Relaxed structures: monolayer BiOCl on MoSi2(110)

The learned potential PET-MAD placed the sheet on the contact. DFT then relaxed the sheet and the contact's outer planes.

The sheet on a slab of the contact (Bi12Cl12Mo20O12Si40), relaxed in r2SCAN+rVV10:
96
Lattice="-7.7029 0 0 -3.8515 -11.5544 0 0 0 28.9109" pbc="T T F"
Si -8.972 -9.243 6.962
Si -6.434 -9.243 6.962
Mo -3.852 -9.243 7.031
Mo -7.703 -6.933 7.031
Si -5.121 -6.933 6.962
Si -2.582 -6.933 6.962
Si -8.972 -4.622 6.962
Si -6.434 -4.622 6.962
Mo -3.852 -4.622 7.031
Mo -7.703 -2.311 7.031
Si -5.121 -2.311 6.962
Si -2.582 -2.311 6.962
Si -6.434 0 6.962
Mo -3.852 0 7.031
Si -1.269 0 6.962
Si -10.285 -9.243 9.19
Mo -7.703 -9.243 9.233
Si -5.121 -9.243 9.19
Si -8.972 -6.933 9.19
Si -6.434 -6.933 9.19
Mo -3.852 -6.933 9.233
Mo -7.703 -4.622 9.233
Si -5.121 -4.622 9.19
Si -2.582 -4.622 9.19
Si -6.434 -2.311 9.19
Mo -3.852 -2.311 9.233
Si -1.269 -2.311 9.19
Si -5.121 0 9.19
Si -2.582 0 9.19
Mo 0 0 9.233
Si -8.972 -9.243 11.489
Si -6.434 -9.243 11.489
Mo -3.852 -9.243 11.464
Mo -7.703 -6.933 11.464
Si -5.121 -6.933 11.489
Si -2.582 -6.933 11.489
Si -8.972 -4.622 11.489
Si -6.434 -4.622 11.489
Mo -3.852 -4.622 11.464
Mo -7.703 -2.311 11.464
Si -5.121 -2.311 11.489
Si -2.582 -2.311 11.489
Si -6.434 0 11.489
Mo -3.852 0 11.464
Si -1.269 0 11.489
Si -10.297 -9.253 13.703
Si -5.113 -9.253 13.697
Mo -7.703 -9.235 13.662
Si -8.946 -6.915 13.696
Si -6.466 -6.915 13.7
Mo -3.853 -6.939 13.707
Si -5.106 -4.656 13.685
Si -2.603 -4.655 13.689
Mo -7.705 -4.598 13.702
Si -6.452 -2.285 13.696
Mo -3.853 -2.345 13.693
Si -1.258 -2.285 13.691
Si -5.088 -0.011 13.706
Si -2.621 -0.01 13.709
Mo -0.003 0.001 13.707
Cl -3.933 -11.38 16.486
Cl -3.933 -7.358 16.479
Cl -7.787 -3.864 16.48
Cl -3.94 -3.364 16.523
Cl -7.806 -7.6 16.724
Cl -7.81 -11.286 16.795
Bi -9.726 -9.413 18.042
Bi -5.875 -9.412 18.043
Bi -5.879 -5.565 18.009
Bi -2.018 -5.566 18.009
Bi -5.87 -1.695 18.019
Bi -2.027 -1.695 18.022
O -5.876 -3.635 19.247
O -2.019 -3.634 19.246
O -9.743 -11.339 19.294
O -5.858 -11.338 19.289
O -7.8 -9.41 19.303
O -3.951 -9.407 19.292
O -9.739 -7.475 19.277
O -5.86 -7.476 19.273
O -7.798 -5.566 19.256
O -3.948 -5.545 19.255
O -7.801 -1.714 19.272
O -3.948 -1.701 19.275
Bi -7.8 -7.477 20.547
Bi -7.799 -3.628 20.534
Bi -3.948 -3.639 20.531
Bi -7.801 -11.338 20.555
Bi -3.949 -11.34 20.567
Bi -3.949 -7.478 20.554
Cl -9.728 -9.401 21.937
Cl -5.876 -9.401 21.936
Cl -5.87 -5.551 21.921
Cl -2.017 -5.546 21.923
Cl -5.882 -1.727 21.929
Cl -2.024 -1.721 21.927

The sheet on a slab of the contact (Bi12Cl12Mo25O12Si50), relaxed in r2SCAN+rVV10:
111
Lattice="-7.7029 0 0 -3.8515 -11.5544 0 0 0 31.1959" pbc="T T F"
Si -10.285 -9.243 6.986
Si -5.121 -9.243 6.986
Si -8.972 -6.933 6.986
Si -6.434 -6.933 6.986
Si -5.121 -4.622 6.986
Si -2.582 -4.622 6.986
Si -6.434 -2.311 6.986
Si -1.269 -2.311 6.986
Si -5.121 0 6.986
Si -2.582 0 6.986
Mo -7.703 -9.243 7.06
Mo -3.852 -6.933 7.06
Mo -7.703 -4.622 7.06
Mo -3.852 -2.311 7.06
Mo 0 0 7.06
Si -8.972 -9.243 9.22
Si -6.434 -9.243 9.22
Si -5.121 -6.933 9.22
Si -2.582 -6.933 9.22
Si -8.972 -4.622 9.22
Si -6.434 -4.622 9.22
Si -5.121 -2.311 9.22
Si -2.582 -2.311 9.22
Si -6.434 0 9.22
Si -1.269 0 9.22
Mo -3.852 -9.243 9.255
Mo -7.703 -6.933 9.255
Mo -3.852 -4.622 9.255
Mo -7.703 -2.311 9.255
Mo -3.852 0 9.255
Si -10.285 -9.243 11.492
Mo -7.703 -9.243 11.505
Si -5.121 -9.243 11.492
Si -8.972 -6.933 11.492
Si -6.434 -6.933 11.492
Mo -3.852 -6.933 11.505
Mo -7.703 -4.622 11.505
Si -5.121 -4.622 11.492
Si -2.582 -4.622 11.492
Si -6.434 -2.311 11.492
Mo -3.852 -2.311 11.505
Si -1.269 -2.311 11.492
Si -5.121 0 11.492
Si -2.582 0 11.492
Mo 0 0 11.505
Mo -3.852 -9.243 13.747
Mo -7.703 -6.933 13.747
Mo -3.852 -4.622 13.747
Mo -7.703 -2.311 13.747
Mo -3.852 0 13.747
Si -8.972 -9.243 13.773
Si -6.434 -9.243 13.773
Si -5.121 -6.933 13.773
Si -2.582 -6.933 13.773
Si -8.972 -4.622 13.773
Si -6.434 -4.622 13.773
Si -5.121 -2.311 13.773
Si -2.582 -2.311 13.773
Si -6.434 0 13.773
Si -1.269 0 13.773
Mo -7.703 -9.236 15.943
Si -10.294 -9.253 15.991
Si -5.116 -9.252 15.985
Si -8.947 -6.914 15.985
Si -6.464 -6.915 15.988
Mo -3.853 -6.935 15.988
Si -5.108 -4.657 15.972
Si -2.6 -4.656 15.975
Mo -7.704 -4.599 15.982
Si -6.45 -2.286 15.981
Mo -3.853 -2.346 15.975
Si -1.26 -2.285 15.978
Si -5.088 -0.012 15.995
Si -2.62 -0.012 15.997
Mo -0.003 -0.001 15.988
Cl -3.931 -7.351 18.745
Cl -7.784 -3.86 18.745
Cl -3.93 -11.373 18.753
Cl -3.936 -3.34 18.775
Cl -7.802 -7.589 18.996
Cl -7.807 -11.273 19.064
Bi -9.723 -9.403 20.311
Bi -5.871 -9.403 20.311
Bi -5.875 -5.557 20.279
Bi -2.014 -5.558 20.28
Bi -5.867 -1.684 20.289
Bi -2.023 -1.685 20.29
O -9.736 -7.465 21.546
O -5.856 -7.465 21.541
O -7.795 -5.557 21.523
O -3.944 -5.535 21.522
O -5.872 -3.625 21.514
O -2.016 -3.624 21.513
O -7.797 -1.705 21.54
O -3.945 -1.692 21.541
O -9.74 -11.33 21.562
O -5.854 -11.329 21.557
O -7.796 -9.4 21.572
O -3.947 -9.397 21.561
Bi -7.797 -11.328 22.822
Bi -3.946 -11.331 22.835
Bi -7.796 -7.469 22.816
Bi -3.945 -7.468 22.823
Bi -7.796 -3.618 22.802
Bi -3.945 -3.629 22.8
Cl -9.724 -9.392 24.206
Cl -5.871 -9.392 24.205
Cl -5.867 -5.539 24.189
Cl -2.014 -5.536 24.191
Cl -5.878 -1.719 24.197
Cl -2.02 -1.714 24.195
